Relaxed point defects in CdP2 (P43212)

Each is one defect in a periodic cell, named by the atoms that it adds and removes. Nearby atoms may have rearranged, and its site needn't be the most stable one. Unless it was free, the lattice is the bulk crystal's, which may come from another functional.

Ga in place of one P atom (Cd64GaP127, charge -1, atomic moments summing to 0.5 μB), relaxed in r2SCAN:
192
Lattice="10.6356 10.6356 0 -10.6356 10.6356 0 0 0 19.8375" pbc="T T T"
Cd 8.649 11.451 0.949
Cd -1.987 6.135 0.958
Cd 3.328 6.13 0.958
Cd 3.33 11.446 0.953
Cd -7.304 11.453 0.962
Cd -1.991 11.451 0.957
Cd -1.989 16.771 0.958
Cd 3.328 16.77 0.956
P -3.799 4.295 1.296
P 1.513 4.295 1.303
P -9.119 9.615 1.297
P -3.803 9.613 1.303
P 1.514 9.61 1.3
P 6.834 9.613 1.298
P -3.8 14.934 1.307
P 1.515 14.93 1.298
P -2.765 2.788 2.458
P 2.548 2.789 2.466
P -0.109 5.195 2.501
P -8.085 8.108 2.459
P -2.767 8.107 2.463
P 2.549 8.104 2.464
P 7.869 8.109 2.463
P -5.425 10.511 2.504
P -0.11 10.51 2.498
P 5.207 10.508 2.495
P -2.766 13.425 2.464
P 2.551 13.422 2.456
P -5.429 15.829 2.503
P -0.11 15.828 2.497
P 5.21 15.827 2.494
P -0.108 21.15 2.497
P -1.144 3.687 3.661
P -6.461 9.004 3.662
P -1.144 9.005 3.664
P 4.175 9.003 3.661
P -6.464 14.322 3.665
P -1.141 14.322 3.663
P 4.176 14.319 3.654
P -1.143 19.644 3.662
Cd 0.668 1.847 4.009
Cd -4.653 7.166 3.999
Cd 0.668 7.164 4.007
Cd 5.988 7.165 4.004
Cd -4.649 12.485 4.005
Cd 0.67 12.484 3.999
Cd 5.986 12.481 3.995
Cd 0.667 17.803 3.996
Cd 3.46 4.636 5.93
Cd -1.855 4.654 5.916
Cd -7.169 9.966 5.922
Cd -1.855 9.967 5.921
Cd 3.468 9.962 5.92
Cd 8.784 9.966 5.929
Cd -1.855 15.28 5.923
Cd 3.468 15.277 5.912
P 1.629 17.08 6.24
P -3.694 6.466 6.253
P 1.624 6.453 6.262
P -9.007 11.775 6.263
P -3.694 11.776 6.264
P 1.629 11.774 6.254
P 6.935 11.775 6.25
P -3.691 17.092 6.26
P -5.202 5.431 7.411
P 0.117 5.42 7.427
P -10.511 10.737 7.424
P -5.202 10.748 7.427
P 0.122 10.744 7.418
P 5.433 10.741 7.421
P 7.835 13.41 7.431
P -5.199 16.055 7.42
P 0.119 16.062 7.413
P 2.528 18.707 7.435
P 2.519 2.763 7.471
P -2.799 8.089 7.457
P 2.524 8.08 7.457
P 7.838 8.081 7.464
P -2.797 13.401 7.463
P 2.529 13.396 7.453
P 1.005 3.79 8.63
P -4.303 9.122 8.623
P 1.022 9.122 8.618
P 6.325 9.111 8.618
P -4.303 14.435 8.625
P 1.021 14.435 8.605
P 6.343 14.448 8.608
P 1.041 19.748 8.612
Cd -0.856 1.967 8.973
Cd -6.146 7.308 8.963
Cd -0.821 7.314 8.954
Cd 4.497 7.3 8.964
Cd -6.145 12.62 8.995
Cd -0.817 12.626 8.961
Cd 4.51 12.63 8.969
Cd -0.807 17.954 8.971
Cd -3.347 4.527 10.874
Cd 1.977 4.482 10.899
Cd -8.654 9.772 10.907
Cd -3.352 9.831 10.886
Cd 1.983 9.827 10.881
Cd 7.276 9.861 10.872
Cd 1.987 15.136 10.857
Cd -3.343 15.156 10.885
P 3.789 6.344 11.218
P -1.535 6.374 11.207
P -6.855 11.658 11.235
P -1.525 11.664 11.214
P 3.784 11.67 11.221
P 8.997 11.705 11.191
P -1.529 16.991 11.221
P 3.802 16.964 11.218
Ga 0.118 0.159 12.419
P -2.602 2.602 12.378
P -5.213 5.45 12.416
P 0.083 5.47 12.402
P 5.419 5.463 12.425
P -2.568 7.866 12.387
P 2.764 7.855 12.383
P -5.222 10.774 12.417
P 0.097 10.767 12.416
P 5.398 10.785 12.434
P -7.822 13.216 12.426
P -2.559 13.171 12.377
P 2.747 13.176 12.381
P 0.102 16.053 12.389
P 2.767 18.45 12.392
P -2.547 18.512 12.382
P -4.191 6.962 13.585
P 1.132 6.959 13.575
P 6.465 6.97 13.572
P -4.168 12.269 13.584
P 1.129 12.274 13.582
P 6.433 12.307 13.579
P 1.158 17.517 13.574
P 1.204 1.804 13.675
Cd -0.683 3.496 13.912
Cd -6.009 8.805 13.92
Cd -0.679 8.793 13.921
Cd 4.648 8.797 13.921
Cd -5.954 14.121 13.929
Cd -0.682 14.113 13.914
Cd 4.628 14.123 13.921
Cd -0.59 19.399 13.891
Cd -3.475 5.996 15.836
Cd 1.849 5.976 15.828
Cd -3.474 11.311 15.841
Cd 1.852 11.312 15.836
Cd 7.195 11.303 15.799
Cd -8.775 11.363 15.836
Cd -3.471 16.648 15.83
Cd 1.851 16.62 15.847
P -1.645 4.19 16.182
P 3.699 4.174 16.196
P -6.96 9.517 16.188
P -1.633 9.502 16.183
P 3.685 9.497 16.181
P 9.026 9.481 16.157
P -1.635 14.823 16.176
P 3.686 14.816 16.19
P -0.134 5.219 17.338
P 5.2 5.228 17.346
P -5.441 10.535 17.349
P -0.125 10.538 17.342
P 5.201 10.538 17.325
P 10.514 10.537 17.33
P -0.129 15.852 17.343
P 5.191 15.855 17.348
P -2.535 2.553 17.371
P -7.851 7.88 17.377
P -2.532 7.878 17.382
P 2.784 7.872 17.378
P -7.825 13.203 17.426
P -2.529 13.197 17.377
P 2.792 13.189 17.384
P -2.526 18.517 17.383
P -1.025 1.521 18.533
P -6.346 6.845 18.542
P -1.025 6.843 18.543
P 4.293 6.847 18.546
P -1.026 12.161 18.541
P 4.301 12.151 18.539
P -1.024 17.475 18.545
P -6.312 12.165 18.565
Cd 0.807 3.338 18.878
Cd -4.506 8.654 18.88
Cd 0.812 8.652 18.877
Cd 6.134 8.659 18.872
Cd -4.491 13.984 18.882
Cd 0.813 13.97 18.877
Cd 6.137 13.965 18.874
Cd 0.808 19.298 18.869

Ga in place of one P atom (Cd64GaP127, charge +1, atomic moments summing to 0.5 μB), relaxed in r2SCAN:
192
Lattice="10.6356 10.6356 0 -10.6356 10.6356 0 0 0 19.8375" pbc="T T T"
Cd -1.985 6.133 0.961
Cd 3.331 6.128 0.962
Cd -7.298 11.449 0.975
Cd -1.99 11.446 0.96
Cd 3.323 11.441 0.958
Cd 8.646 11.446 0.967
Cd -1.989 16.768 0.959
Cd 3.328 16.761 0.966
P -3.798 4.295 1.3
P 1.515 4.296 1.306
P -9.113 9.613 1.305
P -3.799 9.608 1.308
P 1.512 9.605 1.301
P 6.837 9.607 1.298
P -3.797 14.93 1.307
P 1.516 14.926 1.301
P -2.766 2.785 2.46
P 2.547 2.785 2.464
P -0.11 5.19 2.502
P -8.081 8.103 2.464
P -2.764 8.102 2.467
P 2.546 8.097 2.463
P 7.867 8.099 2.462
P -5.422 10.502 2.51
P -0.11 10.505 2.498
P 5.206 10.499 2.49
P -2.767 13.418 2.464
P 2.55 13.417 2.459
P -5.429 15.82 2.501
P -0.112 15.82 2.497
P 5.21 15.821 2.498
P -0.108 21.139 2.501
P -1.143 3.681 3.66
P -6.455 8.992 3.666
P -1.143 9.002 3.666
P 4.173 8.995 3.657
P -6.464 14.313 3.664
P -1.143 14.313 3.663
P 4.177 14.311 3.656
P -1.141 19.629 3.659
Cd 0.667 1.845 3.997
Cd -4.646 7.156 3.997
Cd 0.665 7.161 4.003
Cd 5.98 7.156 3.998
Cd -4.648 12.479 4.003
Cd 0.668 12.475 3.997
Cd 5.985 12.473 3.986
Cd 0.671 17.793 3.993
Cd 3.455 4.635 5.917
Cd -1.853 4.655 5.904
Cd -7.161 9.965 5.911
Cd -1.859 9.964 5.917
Cd 3.449 9.953 5.905
Cd 8.767 9.952 5.906
Cd -1.863 15.264 5.916
Cd 3.466 15.264 5.91
P 1.615 6.444 6.262
P -3.694 6.454 6.261
P -9.004 11.773 6.258
P -3.7 11.772 6.267
P 1.619 11.768 6.259
P 6.93 11.764 6.252
P -3.7 17.077 6.255
P 1.631 17.077 6.252
P -5.2 5.412 7.419
P 0.113 5.41 7.429
P -10.514 10.728 7.402
P -5.203 10.734 7.432
P 0.114 10.735 7.423
P 5.421 10.731 7.412
P 7.829 13.399 7.432
P -5.205 16.041 7.418
P 0.119 16.047 7.409
P 2.526 18.706 7.444
P 2.521 2.756 7.469
P -2.799 8.078 7.458
P 2.513 8.073 7.452
P 7.827 8.072 7.451
P -2.799 13.39 7.47
P 2.521 13.39 7.456
P 1.008 3.781 8.63
P -4.301 9.11 8.626
P 1.013 9.11 8.62
P 6.297 9.087 8.595
P -4.306 14.427 8.628
P 1.013 14.426 8.613
P 6.334 14.422 8.618
P 1.002 19.73 8.594
Cd -0.841 1.969 8.906
Cd -6.13 7.297 8.95
Cd -0.823 7.303 8.949
Cd 4.468 7.273 8.946
Cd -0.838 17.92 8.935
Cd -6.143 12.613 8.971
Cd -0.822 12.613 8.961
Cd 4.491 12.611 8.958
Cd -3.345 4.56 10.849
Cd -8.497 9.697 10.778
Cd 1.982 4.487 10.881
Cd -3.332 9.819 10.873
Cd 1.969 9.817 10.875
Cd 7.18 9.786 10.854
Cd -3.339 15.129 10.876
Cd 1.99 15.118 10.854
P 8.915 11.663 11.132
P 3.795 6.332 11.224
P -1.52 6.357 11.22
P -6.846 11.65 11.242
P -1.525 11.656 11.218
P 3.778 11.658 11.217
P -1.523 16.976 11.204
P 3.807 16.961 11.216
Ga 0.192 0.315 12.223
P -5.213 5.439 12.426
P 0.102 5.449 12.402
P 5.427 5.443 12.421
P 2.757 7.843 12.378
P -2.557 7.854 12.388
P -5.21 10.754 12.423
P 0.096 10.759 12.42
P 5.385 10.771 12.439
P -7.861 13.175 12.429
P -2.56 13.162 12.379
P 2.748 13.164 12.381
P 8.053 13.197 12.377
P 0.099 16.057 12.398
P -2.549 18.499 12.357
P 2.802 18.466 12.4
P -4.175 6.946 13.585
P 1.137 6.944 13.581
P 6.462 6.957 13.573
P -4.176 12.262 13.585
P 1.128 12.266 13.582
P 6.433 12.297 13.567
P 1.18 17.529 13.558
P 1.209 1.757 13.747
Cd -0.655 3.516 13.94
Cd -0.671 8.788 13.928
Cd 4.626 8.776 13.931
Cd -5.956 14.115 13.944
Cd -0.686 14.09 13.927
Cd 4.61 14.118 13.925
Cd -5.961 8.797 13.957
Cd -0.701 19.176 14.054
Cd 1.847 5.981 15.845
Cd -3.469 11.308 15.849
Cd 1.839 11.307 15.84
Cd 7.137 11.351 15.841
Cd -3.483 16.615 15.834
Cd -3.482 6.001 15.851
Cd -8.742 11.321 15.921
Cd 1.854 16.623 15.871
P -1.657 4.183 16.185
P 3.689 4.17 16.195
P -6.938 9.5 16.201
P -1.635 9.495 16.179
P 3.672 9.492 16.178
P 9.008 9.55 16.18
P -1.635 14.82 16.175
P 3.682 14.811 16.187
P -0.134 5.205 17.337
P 5.198 5.214 17.346
P -0.13 10.53 17.341
P 5.185 10.53 17.332
P -0.13 15.849 17.342
P 5.19 15.846 17.347
P -2.524 18.522 17.345
P -2.537 2.558 17.388
P -7.844 7.874 17.389
P -2.53 7.873 17.381
P 2.785 7.868 17.384
P -5.424 10.528 17.363
P 10.53 10.542 17.361
P -7.819 13.2 17.438
P -2.528 13.195 17.375
P 2.783 13.185 17.381
P -1.028 1.522 18.547
P -6.341 6.831 18.549
P -1.024 6.832 18.539
P 4.299 6.839 18.542
P -1.028 12.155 18.539
P 4.291 12.15 18.539
P -1.031 17.483 18.523
P -6.305 12.154 18.573
Cd 0.807 3.338 18.895
Cd -4.497 8.639 18.896
Cd 0.807 8.648 18.884
Cd 6.128 8.656 18.877
Cd -4.484 13.975 18.891
Cd 0.811 13.96 18.888
Cd 6.122 13.964 18.893
Cd 0.817 19.275 18.9

Mn in place of one P atom (Cd32MnP63, charge +2, atomic moments summing to 3.8 μB), loosely relaxed in r2SCAN:
96
Lattice="10.6356 0 0 0 10.6356 0 0 0 19.8375" pbc="T T T"
Cd 3.327 0.796 0.983
Cd 8.646 0.796 0.991
Cd 3.335 6.115 0.985
Cd 8.641 6.113 0.98
P 1.524 4.279 1.313
P 6.832 4.277 1.316
P 1.521 9.592 1.322
P 6.837 9.596 1.316
P 2.553 2.768 2.476
P 7.87 2.77 2.477
P 5.21 5.172 2.517
P 10.53 5.172 2.504
P 2.557 8.082 2.482
P 7.871 8.084 2.474
P 5.211 10.491 2.51
P 10.53 10.486 2.514
P 4.175 3.664 3.675
P 9.501 3.664 3.665
P 4.183 8.981 3.672
P 9.5 8.974 3.669
Cd 0.67 1.829 3.997
Cd 5.987 1.831 3.998
Cd 0.675 7.137 4.006
Cd 5.991 7.148 4.001
Cd 3.459 4.618 5.918
Cd 8.783 4.64 5.893
Cd 3.46 9.936 5.908
Cd 8.768 9.933 5.899
P 1.625 1.113 6.263
P 6.935 1.109 6.263
P 1.613 6.422 6.292
P 6.945 6.436 6.262
P 0.11 0.088 7.413
P 5.437 0.071 7.431
P 7.826 2.756 7.429
P 0.111 5.381 7.447
P 5.439 5.398 7.42
P 2.528 2.724 7.47
P 2.508 8.062 7.472
P 7.853 8.054 7.458
P 1.017 3.737 8.644
P 6.338 3.783 8.63
P 0.969 9.089 8.621
P 6.351 9.093 8.627
Cd 9.725 1.941 8.909
Cd 4.519 1.972 8.928
Cd 4.513 7.281 8.929
Cd 9.788 7.249 8.96
Cd 2.328 9.63 10.669
Cd 2.006 4.584 10.835
Cd 7.304 4.523 10.856
Cd 7.302 9.776 10.874
P 3.836 1.032 11.23
P 9.134 6.323 11.24
P 3.816 6.368 11.224
P 9.091 0.997 11.271
Mn 0.687 1.572 11.358
P 5.444 0.112 12.434
P 2.735 2.5 12.425
P 8.079 2.565 12.381
P 0.121 5.407 12.427
P 5.433 5.452 12.403
P 2.794 7.848 12.43
P 8.11 7.835 12.412
P 1.17 1.486 13.589
P 6.464 1.645 13.568
P 1.173 6.904 13.585
P 6.464 6.934 13.599
Cd 10.006 3.425 13.979
Cd 4.731 3.538 13.979
Cd 4.681 8.775 13.982
Cd 9.894 8.472 14.17
Cd 1.84 0.623 15.932
Cd 7.127 0.719 15.867
Cd 1.844 5.988 15.889
Cd 7.153 5.973 15.872
P 3.668 4.176 16.187
P 8.999 4.172 16.192
P 3.69 9.482 16.2
P 8.963 9.538 16.222
P 2.768 2.554 17.381
P 8.094 2.563 17.401
P 5.181 5.198 17.356
P 10.497 5.217 17.355
P 2.778 7.868 17.399
P 8.083 7.873 17.392
P 5.186 10.527 17.363
P 10.492 10.526 17.39
P 4.267 1.511 18.549
P 9.594 1.522 18.569
P 4.283 6.823 18.554
P 9.591 6.833 18.553
Cd 0.798 3.333 18.904
Cd 6.107 3.32 18.912
Cd 0.802 8.628 18.92
Cd 6.109 8.64 18.913

Mn in place of one P atom (Cd32MnP63, atomic moments summing to 3.8 μB), loosely relaxed in r2SCAN:
96
Lattice="10.6356 0 0 0 10.6356 0 0 0 19.8375" pbc="T T T"
Cd 8.679 6.143 0.941
Cd 3.353 0.8 0.965
Cd 8.664 0.808 0.956
Cd 3.359 6.126 0.955
P 1.536 4.294 1.296
P 6.867 4.299 1.303
P 1.534 9.6 1.294
P 6.857 9.597 1.294
P 2.57 2.783 2.456
P 7.896 2.785 2.459
P 5.23 5.184 2.494
P 10.551 5.196 2.494
P 2.567 8.091 2.46
P 7.892 8.094 2.46
P 5.228 10.49 2.494
P 10.545 10.501 2.491
P 4.187 3.687 3.661
P 9.52 3.688 3.655
P 4.188 8.991 3.661
P 9.511 9 3.658
Cd 0.687 1.844 3.991
Cd 5.994 1.845 3.978
Cd 0.689 7.165 4.014
Cd 5.999 7.157 3.992
Cd 3.445 4.641 5.919
Cd 8.777 4.652 5.892
Cd 3.441 9.936 5.914
Cd 8.76 9.941 5.907
P 1.622 1.123 6.247
P 6.914 1.115 6.233
P 6.924 6.424 6.247
P 1.61 6.474 6.294
P 0.107 0.085 7.391
P 5.406 0.093 7.4
P 7.802 2.771 7.389
P 0.104 5.416 7.43
P 5.423 5.394 7.422
P 7.815 8.054 7.437
P 2.518 2.748 7.453
P 2.483 8.109 7.51
P 1.011 3.786 8.622
P 6.324 3.767 8.617
P 6.266 9.059 8.553
P 0.983 9.163 8.688
Cd 9.786 2.001 8.82
Cd 4.448 7.263 8.937
Cd 9.802 7.322 8.948
Cd 4.472 1.938 8.991
P 8.804 0.88 10.858
Cd 1.98 4.485 10.883
Cd 7.334 4.508 10.865
Cd 7.055 9.67 10.851
P 3.697 0.987 11.243
P 3.798 6.327 11.213
P 9.112 6.355 11.218
Cd 1.632 9.867 11.198
P 8.153 2.416 12.263
P 5.341 0.104 12.434
P 2.821 2.58 12.435
P 0.095 5.437 12.405
P 5.446 5.444 12.404
P 2.757 7.818 12.391
P 8.076 7.862 12.382
Mn 10.268 0.865 12.59
P 6.488 1.599 13.515
P 1.165 6.9 13.595
P 6.463 6.943 13.586
Cd 10.115 8.857 13.723
P 1.354 1.756 13.812
Cd 4.732 3.478 13.929
Cd 4.627 8.753 13.94
Cd 10.09 3.493 13.966
Cd 7.207 0.657 15.793
Cd 7.195 5.987 15.82
Cd 1.899 5.959 15.856
Cd 1.955 0.701 15.989
P 9.103 9.521 16.084
P 3.751 4.163 16.201
P 9.016 4.171 16.163
P 3.733 9.488 16.207
P 10.532 5.191 17.328
P 8.173 7.893 17.289
P 5.256 10.527 17.34
P 10.554 10.525 17.338
P 8.131 2.536 17.352
P 5.254 5.212 17.35
P 2.839 7.854 17.395
P 2.877 2.581 17.473
P 9.63 1.505 18.529
P 9.633 6.836 18.496
P 4.391 1.51 18.581
P 4.36 6.833 18.553
Cd 6.21 8.644 18.849
Cd 0.823 3.325 18.888
Cd 6.202 3.336 18.885
Cd 0.846 8.631 18.87

Mn in place of one P atom (Cd32MnP63, charge -2, atomic moments summing to 3.6 μB), loosely relaxed in r2SCAN:
96
Lattice="10.6356 0 0 0 10.6356 0 0 0 19.8375" pbc="T T T"
Cd 3.344 0.784 0.941
Cd 8.649 0.794 0.945
Cd 3.331 6.108 0.954
Cd 8.659 6.095 0.96
P 1.522 4.27 1.294
P 6.844 4.268 1.301
P 1.523 9.581 1.295
P 6.835 9.588 1.298
P 2.56 2.761 2.448
P 7.883 2.767 2.465
P 5.216 5.169 2.493
P 10.547 5.171 2.503
P 2.559 8.082 2.464
P 7.879 8.082 2.453
P 5.213 10.485 2.5
P 10.534 10.489 2.489
P 4.178 3.667 3.655
P 9.516 3.664 3.661
P 4.185 8.98 3.665
P 9.502 8.983 3.653
Cd 0.686 1.825 3.998
Cd 5.983 1.83 3.989
Cd 0.679 7.149 4.011
Cd 5.994 7.146 3.997
Cd 3.462 4.62 5.925
Cd 8.788 4.67 5.889
Cd 3.466 9.928 5.929
Cd 8.775 9.935 5.916
P 1.648 1.117 6.24
P 6.926 1.107 6.227
P 1.628 6.441 6.26
P 6.935 6.441 6.252
P 0.128 0.079 7.375
P 5.424 0.097 7.411
P 7.814 2.785 7.354
P 0.113 5.426 7.425
P 5.434 5.405 7.423
P 2.532 2.741 7.46
P 2.482 8.089 7.475
P 7.828 8.061 7.459
P 1.026 3.796 8.618
P 6.364 3.788 8.608
P 6.282 9.067 8.577
P 1.041 9.182 8.68
Cd 9.801 2.012 8.813
Cd 4.52 1.966 9.005
Cd 4.441 7.276 8.953
Cd 9.849 7.35 8.987
P 8.801 0.914 10.803
Cd 2.001 4.5 10.899
Cd 7.342 4.486 10.921
Cd 7.113 9.668 10.894
P 3.753 1.028 11.225
P 3.789 6.377 11.237
P 9.105 6.363 11.229
Cd 1.502 10.084 11.215
P 8.178 2.409 12.285
P 2.701 7.898 12.344
P 5.365 0.136 12.434
P 2.939 2.651 12.41
P 0.102 5.455 12.402
P 5.446 5.484 12.426
P 8.119 7.88 12.431
Mn 10.249 0.849 12.563
P 6.524 1.595 13.547
P 1.118 6.973 13.574
P 6.463 6.993 13.591
P 1.403 1.782 13.694
Cd 10.159 9.095 13.765
Cd 4.802 3.49 13.949
Cd 4.576 8.791 13.905
Cd 10.141 3.473 13.956
Cd 7.284 0.577 15.769
Cd 1.879 5.95 15.781
Cd 7.19 6.011 15.83
Cd 1.857 0.664 15.885
P 3.733 4.151 16.2
P 9.006 4.158 16.151
P 9.085 9.399 16.166
P 3.699 9.483 16.212
P 8.127 2.512 17.346
P 10.529 5.176 17.314
P 5.25 10.506 17.326
P 2.849 2.538 17.433
P 5.224 5.209 17.358
P 2.792 7.833 17.375
P 8.137 7.828 17.434
P 10.517 10.491 17.373
P 9.627 1.506 18.545
P 4.371 1.494 18.559
P 4.299 6.821 18.553
P 9.647 6.767 18.565
Cd 0.831 3.316 18.855
Cd 6.194 3.318 18.854
Cd 0.821 8.604 18.869
Cd 6.154 8.611 18.869

Mn in place of one P atom (Cd32MnP63, charge -1, atomic moments summing to 3.2 μB), loosely relaxed in r2SCAN:
96
Lattice="10.6356 0 0 0 10.6356 0 0 0 19.8375" pbc="T T T"
Cd 3.347 0.791 0.957
Cd 8.656 0.805 0.957
Cd 3.345 6.116 0.958
Cd 8.669 6.12 0.95
P 1.526 4.284 1.293
P 6.856 4.282 1.306
P 1.527 9.589 1.298
P 6.847 9.594 1.296
P 2.563 2.775 2.449
P 7.89 2.778 2.47
P 5.223 5.175 2.496
P 10.546 5.185 2.498
P 2.564 8.086 2.466
P 7.886 8.089 2.457
P 5.222 10.488 2.496
P 10.54 10.496 2.493
P 4.183 3.672 3.656
P 9.52 3.677 3.661
P 4.191 8.985 3.662
P 9.507 8.99 3.656
Cd 0.688 1.835 3.997
Cd 5.989 1.834 3.989
Cd 5.999 7.149 3.996
Cd 0.682 7.154 4.014
Cd 3.459 4.62 5.923
Cd 8.787 4.651 5.901
Cd 3.462 9.935 5.918
Cd 8.764 9.934 5.912
P 1.641 1.121 6.243
P 6.921 1.107 6.233
P 6.938 6.429 6.244
P 1.617 6.433 6.265
P 0.122 0.073 7.369
P 5.415 0.095 7.412
P 7.815 2.768 7.38
P 0.107 5.418 7.438
P 5.438 5.393 7.414
P 2.533 2.74 7.463
P 2.488 8.082 7.459
P 7.82 8.054 7.451
P 1.022 3.785 8.625
P 6.351 3.778 8.615
P 6.264 9.053 8.564
P 1.033 9.162 8.656
Cd 9.808 1.986 8.826
Cd 4.433 7.255 8.938
Cd 4.503 1.956 9.014
Cd 9.833 7.347 8.974
P 8.758 0.882 10.813
Cd 1.98 4.488 10.912
Cd 7.339 4.498 10.898
Cd 7.049 9.646 10.881
P 3.74 1.007 11.246
P 3.788 6.35 11.225
P 9.107 6.369 11.232
Cd 1.57 9.991 11.158
P 8.169 2.412 12.261
P 2.726 7.875 12.345
P 2.848 2.592 12.438
P 0.097 5.471 12.424
P 5.439 5.457 12.411
P 8.089 7.876 12.414
P 5.359 0.135 12.455
Mn 10.322 0.842 12.465
P 6.518 1.612 13.545
P 1.132 6.987 13.583
P 6.453 6.963 13.587
Cd 10.12 9.049 13.713
P 1.358 1.747 13.784
Cd 4.747 3.478 13.932
Cd 4.594 8.775 13.915
Cd 10.12 3.475 13.953
Cd 7.235 0.614 15.791
Cd 1.885 5.977 15.806
Cd 7.19 6.002 15.823
Cd 1.91 0.682 15.967
P 9.09 9.457 16.133
P 3.736 4.163 16.2
P 9.011 4.165 16.151
P 3.717 9.485 16.211
P 10.532 5.186 17.312
P 5.247 10.517 17.341
P 8.135 2.526 17.35
P 5.236 5.21 17.354
P 2.826 7.847 17.394
P 8.156 7.865 17.364
P 10.528 10.506 17.364
P 2.871 2.566 17.466
P 9.63 1.511 18.546
P 9.639 6.799 18.531
P 4.387 1.506 18.583
P 4.337 6.824 18.562
Cd 0.828 3.327 18.868
Cd 6.206 3.331 18.869
Cd 0.838 8.615 18.871
Cd 6.187 8.632 18.86

Mn in place of one P atom (Cd32MnP63, charge +1, atomic moments summing to 4.4 μB), loosely relaxed in r2SCAN:
96
Lattice="10.6356 0 0 0 10.6356 0 0 0 19.8375" pbc="T T T"
Cd 3.335 0.794 0.985
Cd 8.648 0.802 0.982
Cd 3.339 6.113 0.978
Cd 8.656 6.12 0.972
P 1.521 4.284 1.313
P 6.845 4.286 1.321
P 1.523 9.592 1.316
P 6.842 9.596 1.313
P 2.553 2.772 2.47
P 7.876 2.774 2.479
P 5.213 5.173 2.514
P 10.534 5.178 2.51
P 2.557 8.083 2.477
P 7.877 8.086 2.472
P 5.214 10.485 2.511
P 10.531 10.49 2.509
P 4.174 3.669 3.672
P 9.502 3.673 3.672
P 4.18 8.982 3.674
P 9.499 8.984 3.671
Cd 0.671 1.835 3.997
Cd 5.98 1.834 3.991
Cd 0.673 7.148 4.01
Cd 5.99 7.151 3.999
Cd 3.445 4.616 5.921
Cd 8.768 4.649 5.898
Cd 3.445 9.94 5.911
Cd 8.752 9.941 5.904
P 6.911 1.113 6.248
P 1.616 1.121 6.26
P 1.604 6.427 6.283
P 6.927 6.443 6.258
P 0.097 0.094 7.402
P 5.411 0.085 7.421
P 7.8 2.77 7.403
P 0.097 5.396 7.443
P 5.42 5.405 7.416
P 2.503 2.737 7.477
P 2.489 8.066 7.466
P 7.828 8.06 7.456
P 0.975 3.745 8.642
P 6.33 3.796 8.621
P 0.955 9.099 8.614
P 6.302 9.085 8.603
Cd 9.68 1.932 8.904
Cd 4.504 1.987 8.939
Cd 4.478 7.271 8.938
Cd 9.771 7.26 8.967
Cd 2.298 9.653 10.677
Cd 7.251 9.786 10.836
Cd 1.975 4.529 10.871
Cd 7.298 4.484 10.881
P 9.05 0.923 11.169
P 3.809 1.049 11.236
P 3.793 6.344 11.23
P 9.115 6.317 11.241
Mn 0.663 1.542 11.465
P 8.112 2.523 12.339
P 5.427 0.116 12.426
P 0.09 5.398 12.448
P 5.426 5.45 12.411
P 2.779 7.845 12.42
P 8.087 7.848 12.386
P 2.747 2.506 12.484
P 6.494 1.636 13.55
P 1.156 6.907 13.58
P 6.454 6.947 13.592
P 1.22 1.495 13.732
Cd 10.024 3.345 13.97
Cd 4.738 3.508 13.969
Cd 4.661 8.791 13.971
Cd 9.891 8.525 14.109
Cd 7.147 0.708 15.845
Cd 7.173 5.969 15.846
Cd 1.872 5.975 15.872
Cd 1.9 0.681 15.997
P 3.703 4.162 16.206
P 9.02 4.166 16.171
P 3.706 9.49 16.217
P 8.999 9.54 16.219
P 10.516 5.206 17.341
P 8.111 2.561 17.384
P 5.213 5.205 17.357
P 2.804 7.86 17.401
P 8.105 7.869 17.374
P 5.217 10.525 17.371
P 10.52 10.524 17.397
P 2.827 2.569 17.46
P 9.607 6.824 18.537
P 4.339 1.513 18.59
P 9.603 1.521 18.562
P 4.31 6.82 18.56
Cd 0.803 3.334 18.904
Cd 6.158 3.333 18.907
Cd 0.818 8.616 18.909
Cd 6.14 8.634 18.902
